Relaxed structures: Ti3Zr on amorphous SiO2

The learned potential PET-MAD made the oxide and the electrode by melting and quenching. DFT then relaxed the atoms toward forces of 0.1 eV/Å.

A periodic stack of oxide and electrode (O68Si34Ti48Zr16), relaxed in r2SCAN:
166
Lattice="10.5 0 0 0 10.5 0 0 0 25.7088" pbc="T T T"
Si 5.894 1.048 0.024
O 4.436 1.681 0.229
Si 2.59 7.31 0.254
O 6.81 7.607 0.342
O 9.235 8.766 0.293
O 8.811 3.178 0.545
O 2.174 5.746 0.493
Si 5.426 8.474 0.53
Si 3.289 2.545 0.928
Si 8.207 7.855 1.139
O 6.918 1.401 1.243
O 2.189 8.28 1.484
O 9.008 6.486 1.602
Si 8.291 2.149 1.696
O 2.336 1.601 1.822
O 3.994 3.614 1.929
O 9.433 1.051 2.072
O 5.186 8.726 2.116
O 7.75 8.469 2.579
Si 2.005 8.88 2.982
O 0.467 9.468 2.964
O 7.924 2.966 3.073
Si 9.233 6.178 3.162
Si 10.176 0.341 3.342
Si 6.287 8.71 3.294
Si 2.357 1.239 3.399
Si 4.044 3.701 3.538
O 2.877 10.191 3.451
O 10.241 4.949 3.692
O 0.831 1.331 3.945
O 3.424 5.124 3.961
O 7.84 5.93 3.976
O 2.487 7.67 3.962
O 6.48 10.12 4.04
O 5.556 3.59 4.069
O 10.069 7.249 4.13
O 3.271 2.374 4.152
Si 7.031 3.072 4.417
O 5.776 7.641 4.369
O 9.074 0.111 4.492
Si 2.946 6.392 4.848
Si 0.106 5.941 4.986
Si 7.579 0.184 5.08
O 7.044 1.704 5.271
O 7.587 4.011 5.633
Si 7.869 5.596 5.579
O 1.565 5.912 5.599
O 4.048 6.695 5.995
Si 5.498 7.614 6.021
O 9.44 5.729 6.159
O 6.834 6.516 6.394
O 7.547 9.975 6.521
Zr 4.164 1.976 7.285
Ti 5.761 9.729 7.504
Zr 0.93 1.998 7.715
Zr 7.288 2.621 8.076
Ti 2.749 10.423 8.107
Zr 8.693 10.342 8.348
Ti 9.781 5.489 8.364
Zr 3.931 7.667 8.383
Ti 5.111 4.275 8.605
Ti 6.861 6.811 8.643
Zr 0.897 8.202 8.969
Ti 2.055 4.702 9.209
Ti 5.257 0.704 9.611
Ti 10.047 3.072 9.707
Ti 2.744 2.077 9.934
Ti 7.711 4.636 10.084
Ti 6.427 8.978 10.06
Ti 0.506 0.382 10.229
Zr 9.073 8.03 10.443
Ti 2.975 9.468 10.443
Ti 4.827 5.904 10.454
Ti 0.034 5.532 10.945
Ti 5.39 3.077 11.029
Zr 8.081 1.431 11.076
Ti 2.335 6.878 11.2
Ti 2.727 4.254 11.879
Ti 6.982 6.71 11.87
Ti 4.801 8.364 11.98
Ti 0.674 2.49 12.167
Ti 5.346 0.573 12.397
Ti 2.64 0.689 12.384
Ti 0.713 8.995 12.388
Zr 9.022 4.151 12.63
Ti 7.783 9.519 12.826
Ti 4.28 6.075 13.139
Ti 6.274 4.244 13.332
Ti 8.925 7.078 13.625
Ti 7.285 1.656 13.825
Zr 1.128 5.979 13.789
Ti 9.961 0.715 13.967
Ti 4.083 2.577 14.014
Ti 6.081 7.898 14.246
Zr 3.052 8.475 14.21
Ti 2.249 0.604 15.017
Zr 1.426 3.372 15.108
Ti 5.271 0.082 15.218
Ti 8.992 3.425 15.183
Ti 0.429 8.692 15.227
Ti 4.165 4.87 15.525
Ti 7.03 5.599 15.609
Ti 8.07 8.985 15.608
Ti 6.177 2.997 16.053
Ti 9.759 6.219 16.111
Ti 8.282 1.088 16.237
Ti 2.171 6.474 16.473
Ti 0.391 0.803 16.62
Ti 3.584 2.324 16.694
Zr 4.844 7.869 16.808
Ti 8.277 4.154 17.51
Zr 2.317 9.398 17.55
Zr 9.879 8.754 17.809
Ti 5.4 5.008 17.948
Ti 6.817 10.048 17.868
Zr 7.429 7.14 18.071
O 1.025 8.768 19.298
O 3.334 10.236 19.302
Si 4.647 9.068 19.394
O 8.021 0.375 19.745
O 6.284 6.292 19.693
O 5.75 10.309 19.878
O 4.861 4.322 19.951
O 3.272 2.212 20.079
Si 8.511 9.237 20.101
Si 2.977 0.693 20.562
Si 6.771 0.827 20.692
O 5.978 2.217 20.663
Si 4.545 2.944 20.769
Si 0.789 9.301 20.802
Si 5.65 5.474 20.887
O 1.504 0.273 21.035
O 4.275 8.526 20.969
O 7.421 8.533 21.143
O 9.745 9.564 21.132
O 4.03 0.476 21.791
O 6.76 4.796 21.913
O 4.415 5.909 21.89
O 1.303 8.279 21.978
O 7.499 0.843 22.172
O 4.117 3.353 22.277
Si 4.326 9.445 22.311
Si 7.107 8.389 22.713
Si 4.057 4.791 23.04
O 5.786 9.311 22.998
O 6.697 6.937 23.234
O 3.168 9.268 23.437
Si 6.747 5.355 23.471
Si 1.645 8.714 23.497
O 8.461 8.687 23.523
Si 7.898 1.446 23.618
O 8.858 2.762 23.596
O 2.601 5.005 23.702
O 5.31 4.867 24.103
O 0.427 9.649 24.067
O 6.497 1.719 24.39
O 8.006 4.989 24.426
Si 9.386 9.496 24.546
O 8.728 0.461 24.606
O 1.72 7.568 24.624
Si 9.123 3.849 24.788
O 0.141 4.471 24.799
Si 1.754 4.645 25.054
O 2.338 3.227 25.548
O 5.688 9.945 25.614
O 4.176 7.608 25.68

A periodic stack of oxide and electrode (O68Si34Ti48Zr16), relaxed in r2SCAN:
166
Lattice="10.5 0 0 0 10.5 0 0 0 26.7557" pbc="T T T"
O 2.126 6.518 0.164
O 3.532 4.256 0.348
O 6.004 9.254 0.746
O 0.403 8.371 1.05
Si 7.418 8.522 1.028
O 8.597 9.636 1.114
Si 5.089 10.496 1.179
Si 1.361 7.133 1.478
O 0.272 0.514 1.627
O 2.453 2.099 1.715
Si 3.339 3.48 1.77
Si 10.062 9.564 1.783
O 3.755 9.871 1.85
O 0.489 5.921 2.13
O 6.005 0.896 2.165
Si 0.986 1.76 2.375
O 0.242 3.221 2.367
O 4.777 3.176 2.39
O 7.367 7.614 2.374
O 2.361 7.762 2.607
O 2.548 4.48 2.756
Si 0.942 4.587 2.945
O 4.927 7.765 2.978
Si 3.638 8.69 2.951
Si 5.712 2.126 3.173
O 9.819 9.198 3.329
O 7.037 2.93 3.598
Si 6.365 7.557 3.708
O 1.077 1.301 3.931
O 4.918 1.436 4.429
O 3.615 9.489 4.371
O 0.697 4.707 4.528
O 6.253 6.243 4.602
O 8.631 4.871 4.783
O 10.204 7.054 4.8
Si 10.123 8.65 4.803
O 6.737 8.771 4.754
Si 7.673 3.562 4.962
Si 4.118 0.279 5.199
Si 10.034 5.521 5.305
O 0.957 9.465 5.257
Si 1.179 0.582 5.368
O 8.563 2.403 5.64
O 2.729 0.904 5.83
O 8.984 9.047 5.889
O 6.42 3.926 5.951
Si 7.332 8.586 6.349
O 0.306 1.094 6.597
Zr 5.891 5.905 6.623
O 4.788 10.315 6.601
O 10.236 5.434 6.907
Si 8.142 1.781 7.164
Ti 4.296 8.533 7.537
Ti 5.932 2.973 7.631
Zr 9.332 10.07 7.863
Ti 6.263 0.162 8.083
Zr 3.271 0.858 8.113
Ti 0.177 2.352 8.133
Ti 3.557 3.872 8.472
Zr 8.701 5.524 8.46
Zr 1.217 5.726 8.665
Ti 6.808 7.879 8.681
Ti 4.162 6.754 9.339
Ti 1.875 9.163 9.53
Ti 7.956 2.441 9.56
Ti 5.94 4.751 9.558
Ti 9.646 8.19 9.996
Ti 5.106 1.952 10.091
Ti 4.706 9.422 10.069
Ti 10.464 0.795 10.271
Ti 2.195 2.379 10.32
Zr 7.621 10.151 10.619
Zr 10.094 3.843 10.679
Ti 3.291 4.885 10.797
Ti 7.807 6.492 11.152
Ti 0.226 6.382 11.367
Ti 2.638 7.759 11.657
Ti 2.987 0.106 11.79
Zr 6.714 3.86 12.058
Ti 5.153 6.525 12.073
Ti 0.354 9.522 12.113
Ti 8.858 1.633 12.514
Ti 6.14 0.99 12.7
Ti 3.903 2.755 12.738
Ti 1.03 1.817 12.936
Zr 1.875 4.84 12.994
Ti 7.856 8.597 13.034
Ti 4.974 9.1 13.126
Zr 9.585 4.447 13.641
Ti 7.162 5.959 13.948
Ti 10.301 7.455 13.893
Ti 1.826 10.145 14.35
Ti 2.781 7.608 14.449
Ti 4.468 5.035 14.505
Ti 9.503 10.124 14.572
Ti 4.229 0.931 14.771
Zr 6.877 2.799 14.978
Ti 2.2 3.156 15.128
Ti 5.517 7.543 15.328
Ti 9.875 2.208 15.415
Ti 6.724 10.294 15.436
Ti 0.92 5.672 15.628
Ti 8.364 7.968 15.75
Ti 0.821 8.463 16.201
Ti 8.844 4.983 16.329
Ti 3.952 9.5 16.514
Ti 6.187 5.2 16.663
Zr 1.624 0.966 16.842
Zr 4.333 3.023 16.842
Zr 3.417 6.294 16.911
Ti 8.646 0.129 17.232
Ti 0.655 3.617 17.39
Zr 8.008 2.828 17.72
Zr 6.443 8.56 17.767
Ti 5.925 0.815 18.012
O 0.956 3.797 19.422
O 5.71 1.371 20.231
O 3.258 2.773 20.229
O 6.823 6.295 20.41
Si 1.674 2.702 20.51
O 1.105 1.194 20.613
O 9.331 4.859 20.613
O 0.835 8.934 20.605
Si 0.441 4.783 20.69
Si 4.756 2.673 20.801
O 5.513 4.072 20.93
O 1.035 6.269 20.933
Si 8.295 6.019 21.128
O 9.176 7.367 21.208
Si 0.28 7.631 21.412
Si 0.975 10.319 21.481
Si 6.072 5.415 21.629
O 1.159 3.714 21.713
Si 5.689 0.707 21.794
O 4.907 9.803 21.929
O 4.694 1.94 22.271
O 7.524 5.32 22.424
O 2.31 10.174 22.388
O 10.1 10.286 22.382
O 4.924 6.005 22.576
O 7.056 0.74 22.653
O 0.454 7.96 23.018
Si 3.685 9.612 23.017
O 3.587 8.056 23.427
Si 10 9.166 23.605
O 0.771 2.08 23.779
Si 4.622 6.901 23.91
O 8.597 8.418 23.913
Si 7.192 0.932 24.289
O 6.031 7.586 24.343
O 4.081 10.446 24.331
O 8.67 1.529 24.641
Si 10.273 1.258 24.838
O 5.924 1.841 24.756
Si 7.306 8.41 24.919
O 10.459 10.117 24.857
O 3.194 2.294 25.002
Si 1.646 2.77 25.031
O 6.969 9.999 25.009
O 3.915 5.987 25.055
Si 4.437 1.277 25.178
O 1.739 4.388 25.243
O 0.572 2.021 26.083
Si 2.828 5.31 26.079
O 7.68 7.758 26.356
O 4.556 0.895 26.724

A periodic stack of oxide and electrode (O68Si34Ti48Zr16), relaxed in r2SCAN:
166
Lattice="10.5 0 0 0 10.5 0 0 0 26.644" pbc="T T T"
O 0.956 5.171 0.281
Si 10.345 6.369 0.253
O 0.634 7.742 0.528
O 3.43 4.189 0.929
O 5.416 7.961 0.883
Si 3.663 2.567 1.014
O 1.321 10.14 1.238
O 9.168 6.238 1.349
Si 0.989 1.218 1.362
O 2.344 1.99 1.739
O 4.957 2.045 1.856
O 6.269 10.185 2.086
Si 5.933 8.593 2.278
O 10.455 1.508 2.564
Si 8.496 6.686 2.746
O 7.277 7.748 2.656
Si 5.75 1.025 2.858
O 8 5.296 3.445
O 4.753 8.521 3.407
O 7.001 1.774 3.573
O 9.673 7.338 3.666
O 4.863 0.516 4.111
Si 10.468 2.063 4.074
O 10.013 3.622 4.096
Si 8.74 4.493 4.639
Si 4.295 9.567 4.59
O 1.354 1.731 4.817
O 1.225 5.947 4.751
O 2.715 9.918 4.836
O 9.257 1.297 4.891
Si 7.688 1.853 5.037
Si 10.364 6.787 5.02
O 7.747 3.458 5.396
O 9.282 5.658 5.649
Si 2.131 0.648 5.77
O 4.883 8.977 5.995
O 3.049 4.361 6.13
Si 2.164 5.681 6.085
O 7.222 0.912 6.243
O 2.88 7.167 6.185
O 10.496 7.878 6.184
O 3.268 1.318 6.705
O 1.002 10.48 6.76
Zr 9.325 0.175 7.03
Si 3.955 8.006 7.222
O 1.064 5.559 7.34
Ti 1.485 8.571 7.493
Zr 6.631 8.491 7.666
Zr 3.604 3.244 7.831
Zr 9.664 6.831 8.021
Ti 0.261 3.783 8.124
Si 5.26 6.111 8.118
Ti 4.162 0.177 8.231
Ti 6.809 1.146 8.203
Zr 7.299 4.298 8.409
Ti 1.055 0.781 8.829
Ti 1.82 5.792 9.324
Ti 8.604 9.563 9.51
Ti 9.095 1.845 9.555
Zr 3.939 7.887 9.833
Ti 7.004 6.778 9.995
Zr 0.807 8.488 10.13
Ti 6.021 9.838 10.121
Ti 5.148 2.035 10.233
Ti 1.738 3.095 10.29
Ti 4.598 4.986 10.269
Zr 9.746 4.98 10.499
Zr 3.064 0.403 10.872
Zr 7.129 3.692 11.146
Zr 0.195 0.776 11.743
Ti 7.707 0.724 11.921
Ti 2.591 6.213 11.941
Ti 7.619 8.406 11.967
Ti 3.745 3.573 12.265
Ti 4.643 8.808 12.382
Ti 10.458 7.167 12.462
Ti 1.91 9.101 12.79
Ti 9.209 3.018 12.979
Ti 1.089 4.159 13.043
Zr 5.341 6.183 13.034
Ti 5.31 0.781 13.198
Zr 8.199 5.799 13.366
Ti 6.222 3.375 13.64
Ti 2.508 1.61 13.716
Ti 9.236 9.292 13.826
Ti 2.961 7.207 14.438
Ti 6.532 8.799 14.415
Ti 0 1.145 14.801
Ti 3.42 4.487 14.767
Ti 7.67 1.456 14.916
Ti 3.838 9.843 15.021
Ti 0.446 6.164 15.062
Ti 1.064 9.006 15.337
Ti 4.664 2.005 15.618
Ti 8.912 4.121 15.574
Ti 1.197 3.467 15.812
Zr 6.015 4.913 15.959
Ti 8.513 7.113 15.989
Ti 4.982 7.551 16.297
Zr 9.113 9.969 16.608
Ti 6.15 10.207 16.574
Ti 2.504 6.042 16.889
Zr 1.784 0.77 16.973
Ti 9.577 2.211 17.191
Ti 6.656 2.318 17.385
Ti 3.582 3.531 17.404
Ti 3.053 8.75 17.357
Ti 10.371 5.168 17.514
Ti 0.338 7.602 17.735
Ti 4.503 0.795 18.177
Si 9.136 0.516 19.216
O 5.864 2.071 19.237
O 9.686 2.209 19.43
O 0.264 4.597 20.043
O 0.005 7.394 19.98
O 10.3 10.162 20.094
O 7.868 0.582 20.322
O 5.208 10.431 20.388
Si 6.37 1.147 20.457
Si 10.135 3.158 20.648
Si 0.477 6.031 20.832
Si 10.291 8.796 20.912
O 1.98 6.373 21.353
O 3.642 8.498 21.518
O 0.675 2.372 21.639
O 8.918 3.633 21.643
O 8.847 8.598 21.558
Si 4.878 9.512 21.714
O 6.233 1.808 21.944
O 1.029 8.727 21.966
O 6.232 8.694 22.05
O 10.009 5.932 22.149
Si 2.337 7.766 22.143
Si 7.721 8.727 22.672
O 4.54 0.08 22.906
Si 9.366 4.615 22.874
Si 5.378 1.444 23.266
Si 0.632 2.391 23.271
O 7.935 10.068 23.544
O 4.473 2.717 23.674
O 0.064 3.861 23.681
O 2.58 7.432 23.706
O 7.898 7.498 23.67
O 10.148 1.307 23.948
O 2.054 2.019 23.915
O 8.167 4.976 23.897
O 6.214 1.138 24.619
Si 3.243 2.749 24.714
Si 8.144 6.363 24.754
O 4.845 7.917 24.937
Si 7.349 0.058 24.972
O 2.702 4.221 25.077
Si 3.263 7.693 25.144
Si 10.043 0.791 25.473
O 9.598 6.448 25.463
O 0.107 9.776 25.573
O 6.958 6.58 25.847
O 6.864 9.28 25.825
O 8.479 0.793 25.854
O 2.585 8.976 25.856
Si 6.034 7.916 26.032
O 3.678 2.028 26.115
O 3.104 6.476 26.191
Si 2.525 5.012 26.481
O 0.352 1.689 26.576
Si 1.171 9.143 26.617

A periodic stack of oxide and electrode (O68Si34Ti48Zr16), relaxed in r2SCAN:
166
Lattice="10.5 0 0 0 10.5 0 0 0 25.9634" pbc="T T T"
Si 1.658 2.771 0.13
Si 7.566 4.601 0.319
O 6.314 5.618 0.33
O 3.673 9.209 0.425
O 0.272 3.265 0.842
Si 4.796 5.846 0.843
O 7.001 3.228 0.95
O 8.647 9.678 1.209
O 2.765 2.651 1.301
O 8.806 5.062 1.255
O 0.824 5.745 1.549
Si 10.261 4.531 1.706
O 4.342 4.621 1.788
O 4.721 7.177 1.756
Si 3.688 8.411 1.853
O 2.195 7.898 2.17
Si 3.855 3.196 2.352
O 5.165 2.213 2.465
Si 6.637 2.909 2.473
O 10.083 7.885 2.477
Si 0.929 7.012 2.556
Si 9.371 9.325 2.607
O 0.032 10.412 3.016
O 7.907 2.068 3.052
O 4.132 9.324 3.1
O 10.218 4.187 3.312
O 6.485 4.188 3.511
O 8.258 9.338 3.773
O 3.281 3.377 3.862
O 1.036 6.361 4.057
Si 0.441 0.478 4.479
O 1.67 1.516 4.457
Si 8.223 1.881 4.627
Si 0.3 5.017 4.589
Si 4.487 9.321 4.673
O 5.957 8.697 4.943
O 9.659 1.335 5.019
O 4.496 0.404 5.085
O 7.055 0.887 5.11
Si 2.381 2.824 5.096
Si 6.459 4.083 5.134
Si 7.589 8.689 5.108
O 8.179 7.194 5.247
O 7.933 3.3 5.444
O 1.332 4.056 5.413
O 0.755 9.757 5.509
O 5.399 2.886 5.582
O 3.325 8.627 5.612
O 9.721 5.295 5.74
Si 5.649 1.284 5.755
O 6.104 5.333 6.02
O 8.046 9.415 6.506
O 2.912 2.651 6.632
Si 8.967 6.598 6.629
Si 2.078 9.543 6.734
Ti 3.31 7.27 7.334
O 5.717 1.094 7.354
Ti 9.934 9.716 7.424
Zr 8.781 3.993 7.542
Zr 1.424 4.165 7.935
Ti 6.662 5.777 7.87
Zr 4.77 3.061 8.089
Ti 7.444 8.589 8.282
Zr 2.184 1.207 8.374
Zr 4.54 10.043 8.424
Ti 7.225 1.05 8.896
Zr 10.112 7.156 9.009
Ti 1.787 8.92 9.095
Ti 9.986 2.036 9.361
Ti 5.017 7.439 9.621
Ti 2.363 6.394 9.755
Ti 7.124 3.702 9.867
Ti 9.185 9.82 10.004
Ti 9.879 4.593 10.222
Ti 7.703 6.703 10.381
Ti 2.055 2.829 10.486
Ti 6.37 9.548 10.603
Zr 4.534 4.842 10.74
Zr 5.089 1.716 10.851
Ti 3.33 9.906 11.242
Ti 0.826 0.375 11.296
Ti 7.979 1.251 11.609
Ti 0.827 7.989 11.687
Ti 1.681 5.123 12.002
Ti 3.462 7.297 12.105
Ti 10.342 3.002 12.282
Ti 7.613 4.011 12.517
Zr 6.237 6.913 12.636
Ti 8.711 8.878 12.661
Zr 9.472 5.948 12.983
Zr 2.52 1.935 13.146
Zr 5.662 10.046 13.206
Ti 5.027 3.23 13.256
Ti 9.84 0.806 13.736
Ti 1.995 9.687 13.801
Ti 3.908 5.495 14.201
Ti 7.227 2.05 14.382
Ti 1.408 6.925 14.354
Ti 1.532 4.244 14.924
Ti 6.676 4.667 14.946
Ti 4.418 7.957 14.944
Ti 9.408 3.646 15.1
Ti 7.584 10.017 15.206
Ti 4.107 0.482 15.289
Zr 7.738 7.274 15.31
Ti 10.15 8.98 15.328
Ti 1.51 1.225 16.019
Zr 4.152 3.317 16.206
Ti 2.305 9.167 16.511
Ti 2.671 5.945 16.638
Zr 10.222 5.983 16.627
Zr 9.26 1.34 16.761
Ti 6.316 1.241 16.922
Ti 5.526 6.085 16.928
Ti 5.445 9.112 16.877
Ti 7.482 3.978 17.34
Ti 1.221 3.437 17.519
Ti 8.37 9.183 17.523
Ti 3.494 0.937 17.83
O 6.571 5.457 18.471
Ti 0.803 0.227 18.595
Si 3.85 3.742 18.739
O 2.215 3.598 19.497
O 7.538 3.703 19.91
Si 6.324 4.862 19.954
O 4.827 4.238 20.053
O 0.914 1.46 20.447
O 10.221 3.786 20.431
O 0.105 9.705 20.52
Si 1.191 3.069 20.648
O 8.925 1.57 20.949
Si 8.758 3.166 20.868
O 8.66 7.732 20.939
O 6.601 6.008 21.077
Si 10.181 0.647 21.511
Si 9.801 8.703 21.582
Si 7.529 7.04 21.914
O 1.774 3.419 22.108
O 8.354 3.713 22.328
O 9.233 9.989 22.381
O 0.185 7.805 22.62
O 6.738 8.266 22.629
O 0.42 1.227 22.901
O 8.301 6.228 23.077
O 2.518 5.594 23.222
Si 1.52 4.332 23.41
Si 8.844 4.752 23.447
O 10.453 4.73 23.53
O 3.37 7.971 23.966
Si 6.38 9.052 23.998
O 5.001 9.987 23.957
Si 0.416 8.165 24.203
O 1.205 9.579 24.245
Si 0.601 0.572 24.372
Si 2.742 6.582 24.471
O 7.491 9.914 24.738
O 8.143 4.316 24.821
O 1.981 3.762 24.856
Si 4.295 8.868 24.93
O 1.25 7.009 24.969
O 5.71 8.023 25.098
O 9.549 8.357 25.053
O 9.722 0.53 25.21
O 1.601 1.345 25.367
O 3.691 5.969 25.625
Si 8.845 9.735 25.568

A periodic stack of oxide and electrode (O68Si34Ti48Zr16), relaxed in r2SCAN:
166
Lattice="10.5 0 0 0 10.5 0 0 0 26.3023" pbc="T T T"
Si 0.733 10.401 0.045
O 5.743 4.005 0.205
Si 0.781 5.569 0.476
O 1.37 1.307 0.639
Si 0.405 2.629 0.75
O 7.343 9.367 0.86
O 4.893 7.562 1.017
O 0.91 4.098 1.15
O 0.986 9.223 1.128
O 0.461 6.679 1.61
Si 5.707 4.69 1.654
O 6.958 5.805 1.718
O 9.722 2.33 1.846
O 4.278 5.335 2.062
Si 1.185 8.007 2.2
Si 4.197 6.955 2.343
Si 7.695 9.465 2.428
O 2.718 7.584 2.454
O 9.234 9.979 2.558
O 6.367 3.873 2.939
O 6.793 0.151 3.097
O 9.001 4.561 3.097
Si 7.495 5.095 3.09
Si 9.648 3.1 3.273
O 7.465 8.103 3.262
O 0.553 8.518 3.621
O 4.99 7.298 3.693
O 0.905 0.622 3.75
O 0.665 3.258 3.822
Si 10.276 9.941 3.79
O 8.83 2.256 4.396
O 7.261 5.982 4.421
Si 6.398 7.564 4.505
Si 6.229 0.067 4.599
O 4.72 0.613 4.604
Si 1.193 1.968 4.634
O 2.723 2.218 4.972
O 6.293 9.086 5.174
O 9.419 10.23 5.167
O 7.111 1.039 5.666
Si 3.742 1.222 5.729
Si 9.073 1.264 5.694
O 0.271 1.805 5.98
O 6.059 6.955 6.137
O 2.947 0.124 6.574
O 4.732 2.248 6.591
Zr 7.229 5.275 6.579
Si 6.267 1.61 7.115
O 8.937 1.436 7.346
O 5.561 0.103 7.488
Ti 5.261 7.119 7.923
Zr 1.781 9.54 7.866
Ti 0.206 2.33 8.079
Ti 4.957 3.768 8.07
Ti 8.342 7.579 8.325
Ti 9.55 5.075 8.478
Ti 7.902 2.793 8.597
Si 6.592 9.657 8.559
Zr 1.926 5.997 8.802
Zr 9.121 10.403 8.956
Ti 6.911 5.484 9.226
Zr 4.266 0.507 9.292
Ti 2.497 3.273 9.778
Ti 0.277 8.227 9.913
Ti 1.329 0.545 10.122
Ti 4.407 5.646 10.182
Zr 6.355 7.964 10.553
Zr 3.104 8.402 10.599
Ti 5.068 3.036 10.729
Ti 0.059 4.196 10.769
Ti 6.797 0.725 10.91
Ti 7.786 3.773 11.039
Ti 8.955 6.486 10.99
Ti 9.49 1.655 11.093
Ti 2.319 5.427 11.59
Ti 8.91 9.382 11.77
Ti 0.626 7.437 12.347
Zr 4.088 0.97 12.417
Ti 6.357 5.427 12.492
Zr 1.612 2.618 12.632
Ti 5.48 9.167 12.707
Zr 1.238 10.068 12.853
Ti 6.627 2.615 13.003
Ti 4.18 6.867 12.951
Ti 4.108 3.951 13.216
Ti 9.139 4.829 13.261
Ti 7.675 7.58 13.505
Zr 9.412 1.988 14.143
Ti 1.564 5.179 14.144
Ti 6.707 0.213 14.535
Ti 9.386 9.642 14.533
Ti 2.268 7.967 14.606
Ti 10.116 7.06 14.786
Ti 3.961 9.959 14.993
Ti 1.642 1.002 15.118
Ti 7.118 5.515 15.241
Ti 4.218 2.119 15.38
Ti 5.185 7.647 15.393
Ti 6.801 2.803 15.59
Ti 4.309 5.16 15.758
Ti 10.032 4.341 15.874
Ti 7.423 8.605 16.176
Ti 2.111 3.482 16.282
Ti 8.303 0.732 16.646
Zr 0.552 9.365 16.68
Si 0.003 1.981 16.896
Ti 5.53 0.331 17.049
Zr 1.74 6.142 17.047
Ti 9.006 6.501 17.024
Zr 3.425 8.668 17.418
Ti 6.264 6.116 17.632
Ti 8.232 3.668 17.743
Zr 5.046 3.365 17.809
Zr 2.551 1.209 17.858
Ti 0.547 3.746 18.68
O 6.642 4.565 19.027
O 1.315 5.62 19.137
O 1.477 2.133 19.6
O 8.996 3.747 19.599
Si 7.681 4.412 20.315
Si 1.62 6.07 20.672
O 2.227 7.614 20.834
O 2.267 10.425 20.832
O 8.094 5.849 20.938
O 9.305 8.172 20.936
O 10.312 0.578 21.039
Si 1.318 1.286 20.962
O 2.594 4.886 21.246
O 6.903 3.521 21.423
O 0.217 5.987 21.468
Si 9.738 9.623 21.608
Si 9.272 6.694 21.667
Si 2.065 9.028 21.672
O 1.819 2.386 22.121
O 4.359 3.092 22.164
Si 2.841 3.685 22.333
O 8.318 9.987 22.268
O 0.584 9.093 22.373
Si 5.932 2.876 22.552
O 6.365 1.301 22.712
O 3.063 9.176 22.931
Si 7.657 0.517 23.306
O 9.004 6.619 23.264
O 8.84 1.572 23.692
O 2.666 4.492 23.762
O 6.155 3.588 23.971
O 2.004 7.185 24.095
Si 2.462 8.75 24.382
Si 2.805 5.856 24.648
O 7.367 10.201 24.671
O 4.357 6.279 24.89
Si 8.895 6.349 24.865
O 1.379 9.814 24.966
O 6.194 8.025 25.129
O 7.75 5.231 25.175
Si 9.105 1.769 25.275
Si 6.903 3.857 25.37
O 3.663 8.762 25.447
O 10.308 2.808 25.548
O 8.688 7.848 25.477
O 10.223 5.74 25.567
Si 7.451 8.891 25.635
Si 4.777 7.624 25.722
O 7.769 2.542 25.819
O 9.681 0.365 25.961
O 2.256 5.709 26.151
